Relaxed structures: Pm-3m TiRe(100) on C2/c LuNbO4(110)

6 cells of TiRe(100) on 2 of LuNbO4(110), with [001] along [1-10]; the film is strained by +4.7% and −1.0% in the plane and −1.7% along its normal. The learned potential PET-MAD placed the film on the substrate, for up to three pairs of terminations. DFT then relaxed up to 6 Å on each side of the interface, with the rest of the substrate held and the rest of the film rigid, and the same atoms of each slab alone.

The interface (16 Lu, 16 Nb, 64 O, 24 Re and 24 Ti atoms), relaxed in r2SCAN+rVV10:
144
Lattice="-2.3364 5.9421 0 -7.7014 -5.9421 0 0 0 44.8" pbc="T T F"
O -6.179 -0.088 7.258
O -1.161 -0.088 7.258
Lu -7.576 -1.725 7.791
Lu -2.557 -1.725 7.791
O -6.718 -3.754 7.875
O -4.036 2.189 7.875
O -6.474 2.716 8.193
O -1.455 2.716 8.193
Nb -7.928 -5.079 8.523
Nb -5.246 0.863 8.523
O -8.918 -0.456 8.877
O -3.899 -0.456 8.877
O -6.52 -1.672 9.548
O -3.837 4.271 9.548
Nb -5.32 -3.134 9.68
Nb -2.637 2.808 9.68
O -6.373 0.99 10.118
O -1.354 0.99 10.118
O -6.509 -4.338 10.568
O -3.826 1.604 10.568
O -4.173 -2.398 10.946
O -1.491 3.544 10.946
Lu -7.922 -0.463 10.963
Lu -2.903 -0.463 10.963
Lu -8.068 -3.948 12.141
Lu -5.386 1.994 12.141
O -6.819 -2.035 12.158
O -4.136 3.907 12.158
O -9.453 -0.109 12.575
O -4.435 -0.109 12.575
O -6.944 0.505 12.871
O -1.925 0.505 12.871
Nb -5.581 -1.422 13.377
Nb -2.899 4.52 13.377
O -4.37 -2.797 13.679
O -1.688 3.146 13.679
O -6.966 -3.868 14.095
O -4.283 2.074 14.095
Nb -8.091 0.7 14.397
Nb -3.072 0.7 14.397
O -6.728 -1.228 14.903
O -1.71 -1.228 14.903
O -9.238 -0.614 15.198
O -4.219 -0.614 15.198
Lu -8.264 -2.716 15.612
Lu -5.581 3.226 15.612
O -6.88 1.321 15.659
O -1.861 1.321 15.659
O -7.139 -4.277 16.756
Lu -5.755 -0.239 16.803
Lu -0.736 -0.239 16.803
O -4.456 1.666 16.756
O -4.781 -2.341 17.217
O -2.098 3.601 17.217
O -7.29 -1.727 17.512
O -2.271 -1.727 17.512
Nb -5.928 -3.655 18.018
Nb -3.245 2.288 18.018
O -7.053 0.913 18.32
O -2.034 0.913 18.32
O -9.648 -0.159 18.736
O -4.629 -0.159 18.736
Nb -8.437 -1.533 19.039
Nb -3.418 -1.533 19.039
O -7.074 -3.46 19.544
O -4.392 2.482 19.544
O -4.562 -2.857 19.832
O -1.882 3.099 19.84
Lu -0.919 1.011 20.23
O -7.233 -0.912 20.294
O -2.214 -0.908 20.316
Lu -5.941 0.986 20.273
O -4.798 -0.609 21.358
Lu -3.432 3.448 21.417
O -2.19 5.412 21.438
Lu -6.065 -2.468 21.466
O -2.454 1.37 21.804
O -7.486 1.391 21.884
O -4.962 2.004 22.111
O -7.637 -3.92 22.199
Nb -3.568 0.03 22.618
Nb -8.685 0.147 22.664
O -7.424 -1.203 22.908
O -2.507 -1.505 22.994
O -2.338 3.538 23.361
O -5.003 -2.472 23.497
Nb -1.125 2.138 23.701
Nb -5.87 2.272 23.787
O -4.842 0.299 23.955
O -7.35 -5.579 24.296
O -2.221 0.705 24.295
Lu -6.285 -1.126 24.706
Lu -3.526 4.74 24.738
O -7.007 1.02 24.811
O -7.933 -2.814 25.025
O -4.49 2.725 25.04
Re -7.26 1.412 26.77
Re -3.571 2.193 26.783
Re -7.274 -5.39 26.912
Re -8.85 -2.915 26.869
Re -3.252 -0.439 26.914
Re -5.238 -1.999 27.104
Ti -7.775 -0.749 28.336
Ti -3.011 4.299 28.295
Ti -4.895 0.353 28.445
Ti -1.804 1.21 28.489
Ti -5.833 3.181 28.48
Ti -6.656 -3.666 28.563
Re -7.477 -5.688 29.91
Re -8.689 -2.664 29.903
Re -5.696 -1.681 29.938
Re -2.754 -0.716 29.906
Re -6.9 1.248 29.92
Re -3.866 2.272 29.901
Ti -7.774 -0.709 31.45
Ti -3.018 4.244 31.442
Ti -6.603 -3.674 31.483
Ti -3.633 -2.689 31.45
Ti -4.816 0.282 31.451
Ti -1.862 1.268 31.464
Re -7.497 -5.66 32.987
Re -8.665 -2.689 32.987
Re -5.709 -1.698 32.987
Re -2.752 -0.708 32.987
Re -6.877 1.273 32.987
Re -3.92 2.263 32.987
Ti -6.601 -3.674 34.483
Ti -3.644 -2.684 34.483
Ti -7.769 -0.703 34.483
Ti -4.812 0.287 34.483
Ti -1.856 1.277 34.483
Ti -3.024 4.248 34.483
Re -7.497 -5.659 36.119
Re -8.665 -2.688 36.119
Re -5.708 -1.698 36.119
Re -2.752 -0.707 36.119
Re -6.877 1.273 36.119
Re -3.92 2.264 36.119
Ti -6.601 -3.677 37.446
Ti -3.645 -2.687 37.446
Ti -7.769 -0.706 37.446
Ti -4.813 0.284 37.446
Ti -1.856 1.275 37.446
Ti -3.024 4.246 37.446

The strained slab of Pm-3m TiRe(100) alone (24 Re and 24 Ti atoms), relaxed in r2SCAN+rVV10:
48
Lattice="-2.3364 5.9421 0 -7.7014 -5.9421 0 0 0 24" pbc="T T F"
Re -8.337 -2.883 6.777
Re -6.145 -1.489 6.776
Re -2.424 -0.902 6.777
Re -0.232 0.491 6.776
Re -6.549 1.078 6.777
Re -4.358 2.471 6.776
Ti -6.599 -3.698 8.278
Ti -3.758 -2.656 8.278
Ti -7.883 -0.675 8.278
Ti -4.811 0.263 8.279
Ti -1.97 1.306 8.278
Ti -3.022 4.225 8.278
Re -7.578 -5.641 9.738
Re -8.693 -2.694 9.738
Re -5.789 -1.68 9.738
Re -2.78 -0.713 9.738
Re -6.905 1.268 9.738
Re -4.001 2.282 9.738
Ti -6.651 -3.675 11.286
Ti -3.706 -2.679 11.286
Ti -7.83 -0.698 11.286
Ti -4.863 0.286 11.286
Ti -1.917 1.283 11.286
Ti -3.075 4.248 11.286
Re -7.55 -5.652 12.809
Re -8.719 -2.68 12.809
Re -5.762 -1.69 12.809
Re -2.806 -0.7 12.809
Re -6.93 1.281 12.809
Re -3.974 2.271 12.809
Ti -6.654 -3.666 14.305
Ti -3.698 -2.676 14.305
Ti -7.822 -0.695 14.305
Ti -4.866 0.295 14.305
Ti -1.909 1.286 14.305
Ti -3.078 4.257 14.305
Re -7.55 -5.651 15.941
Re -8.718 -2.68 15.941
Re -5.762 -1.69 15.941
Re -2.805 -0.699 15.941
Re -6.93 1.282 15.941
Re -3.974 2.272 15.941
Ti -6.655 -3.669 17.269
Ti -3.698 -2.678 17.269
Ti -7.823 -0.698 17.269
Ti -4.866 0.293 17.269
Ti -1.91 1.283 17.269
Ti -3.078 4.254 17.269

The interface (16 Lu, 16 Nb, 64 O, 24 Re and 24 Ti atoms), relaxed in r2SCAN+rVV10:
144
Lattice="-2.3364 5.9421 0 -7.7014 -5.9421 0 0 0 43.2" pbc="T T F"
O -6.179 -0.088 6.655
O -1.161 -0.088 6.655
Lu -7.576 -1.725 7.188
Lu -2.557 -1.725 7.188
O -6.718 -3.754 7.273
O -4.036 2.189 7.273
O -6.474 2.716 7.591
O -1.455 2.716 7.591
Nb -7.928 -5.079 7.92
Nb -5.246 0.863 7.92
O -8.918 -0.456 8.274
O -3.899 -0.456 8.274
O -6.52 -1.672 8.946
O -3.837 4.271 8.946
Nb -5.32 -3.134 9.077
Nb -2.637 2.808 9.077
O -6.373 0.99 9.516
O -1.354 0.99 9.516
O -6.509 -4.338 9.966
O -3.826 1.604 9.966
O -4.173 -2.398 10.344
O -1.491 3.544 10.344
Lu -7.922 -0.463 10.36
Lu -2.903 -0.463 10.36
Lu -8.068 -3.948 11.539
Lu -5.386 1.994 11.539
O -6.819 -2.035 11.555
O -4.136 3.907 11.555
O -9.453 -0.109 11.973
O -4.435 -0.109 11.973
O -6.944 0.505 12.268
O -1.925 0.505 12.268
Nb -5.581 -1.422 12.774
Nb -2.899 4.52 12.774
O -4.37 -2.797 13.076
O -1.688 3.146 13.076
O -6.966 -3.868 13.492
O -4.283 2.074 13.492
Nb -8.091 0.7 13.794
Nb -3.072 0.7 13.794
O -6.728 -1.228 14.3
O -1.71 -1.228 14.3
O -9.238 -0.614 14.596
O -4.219 -0.614 14.596
Lu -8.264 -2.716 15.01
Lu -5.581 3.226 15.01
O -6.88 1.321 15.057
O -1.861 1.321 15.057
O -7.139 -4.277 16.154
Lu -5.755 -0.239 16.201
Lu -0.736 -0.239 16.201
O -4.456 1.666 16.154
O -4.781 -2.341 16.615
O -2.098 3.601 16.615
O -7.29 -1.727 16.91
O -2.271 -1.727 16.91
Nb -5.928 -3.655 17.416
Nb -3.245 2.288 17.416
O -7.053 0.913 17.718
O -2.034 0.913 17.718
O -9.648 -0.159 18.134
O -4.629 -0.159 18.134
Nb -8.437 -1.533 18.436
Nb -3.418 -1.533 18.436
O -7.074 -3.46 18.942
O -4.392 2.482 18.942
O -1.887 3.097 19.221
O -4.546 -2.866 19.273
O -7.191 -0.919 19.682
O -2.207 -0.879 19.651
Lu -5.951 1.002 19.683
Lu -0.908 1.007 19.655
O -2.106 5.342 20.725
Lu -6.075 -2.506 20.787
O -4.846 -0.463 20.906
Lu -3.451 3.523 20.856
O -2.358 1.548 21.327
O -7.366 1.155 21.445
O -7.529 -4.005 21.455
O -4.876 2.078 21.741
Nb -8.656 -0.073 22.077
Nb -3.732 0.416 22.094
O -2.438 -0.985 22.208
O -7.482 -1.592 22.33
O -4.947 -2.552 22.635
O -2.271 3.72 22.857
Nb -8.594 -3.586 23.012
O -7.527 -5.549 23.433
Nb -6.256 2.006 23.499
O -4.619 0.314 23.849
Lu -6.022 -1.396 23.942
Lu -1.386 -0.998 23.932
O -7.283 0.426 24.126
O -2.07 1.251 24.141
O -4.881 3.111 24.325
O -7.506 -3.108 24.519
Ti -4.171 0.819 25.891
Ti -1.321 1.815 26.027
Ti -3.205 -2.3 26.081
Ti -6.215 -3.173 26.162
Ti -7.341 0.071 26.155
Ti -2.365 4.789 26.449
Re -5.23 -1.094 27.4
Re -2.222 -0.158 27.443
Re -6.358 1.836 27.549
Re -3.386 2.781 27.533
Re -8.138 -2.098 27.646
Re -6.99 -5.044 27.654
Ti -4.284 0.833 29.048
Ti -6.092 -3.057 29.139
Ti -3.151 -2.107 29.094
Ti -1.373 1.836 29.135
Ti -7.225 -0.108 29.158
Ti -2.532 4.812 29.21
Re -5.186 -1.106 30.642
Re -2.253 -0.13 30.639
Re -6.358 1.865 30.642
Re -3.424 2.827 30.649
Re -6.982 -5.069 30.68
Re -8.158 -2.105 30.677
Ti -6.093 -3.095 32.168
Ti -3.136 -2.104 32.168
Ti -7.261 -0.124 32.168
Ti -4.304 0.867 32.168
Ti -1.348 1.857 32.168
Ti -2.516 4.828 32.168
Re -6.984 -5.074 33.696
Re -8.152 -2.103 33.696
Re -5.196 -1.113 33.696
Re -2.239 -0.122 33.696
Re -6.364 1.858 33.696
Re -3.407 2.849 33.696
Ti -6.087 -3.092 35.221
Ti -3.13 -2.102 35.221
Ti -7.255 -0.121 35.221
Ti -4.298 0.869 35.221
Ti -1.342 1.859 35.221
Ti -2.51 4.83 35.221
Re -6.978 -5.073 36.526
Re -8.146 -2.102 36.526
Re -5.19 -1.112 36.526
Re -2.233 -0.121 36.526
Re -6.358 1.859 36.526
Re -3.402 2.85 36.526

The strained slab of Pm-3m TiRe(100) alone (24 Re and 24 Ti atoms), relaxed in r2SCAN+rVV10:
48
Lattice="-2.3364 5.9421 0 -7.7014 -5.9421 0 0 0 24" pbc="T T F"
Ti -6.072 -3.061 6.84
Ti -3.115 -2.071 6.84
Ti -7.24 -0.089 6.84
Ti -4.284 0.9 6.84
Ti -1.326 1.889 6.84
Ti -2.494 4.861 6.84
Re -6.968 -5.041 8.173
Re -8.136 -2.07 8.173
Re -5.18 -1.08 8.173
Re -2.223 -0.09 8.173
Re -6.348 1.891 8.173
Re -3.391 2.881 8.173
Ti -6.075 -3.06 9.788
Ti -3.118 -2.07 9.788
Ti -7.243 -0.089 9.788
Ti -4.286 0.901 9.788
Ti -1.33 1.891 9.788
Ti -2.498 4.862 9.788
Re -6.969 -5.043 11.299
Re -8.137 -2.071 11.299
Re -5.18 -1.081 11.299
Re -2.224 -0.091 11.3
Re -6.349 1.89 11.299
Re -3.392 2.88 11.3
Ti -6.075 -3.063 12.815
Ti -3.118 -2.073 12.815
Ti -7.243 -0.092 12.815
Ti -4.286 0.898 12.815
Ti -1.33 1.888 12.815
Ti -2.498 4.86 12.815
Re -6.966 -5.043 14.342
Re -8.134 -2.071 14.342
Re -5.178 -1.081 14.342
Re -2.221 -0.091 14.342
Re -6.346 1.89 14.342
Re -3.389 2.88 14.342
Ti -6.069 -3.061 15.867
Ti -3.112 -2.07 15.867
Ti -7.237 -0.09 15.867
Ti -4.28 0.901 15.867
Ti -1.324 1.891 15.867
Ti -2.492 4.862 15.867
Re -6.96 -5.042 17.172
Re -8.128 -2.07 17.172
Re -5.172 -1.08 17.172
Re -2.215 -0.09 17.172
Re -6.34 1.891 17.172
Re -3.384 2.881 17.172
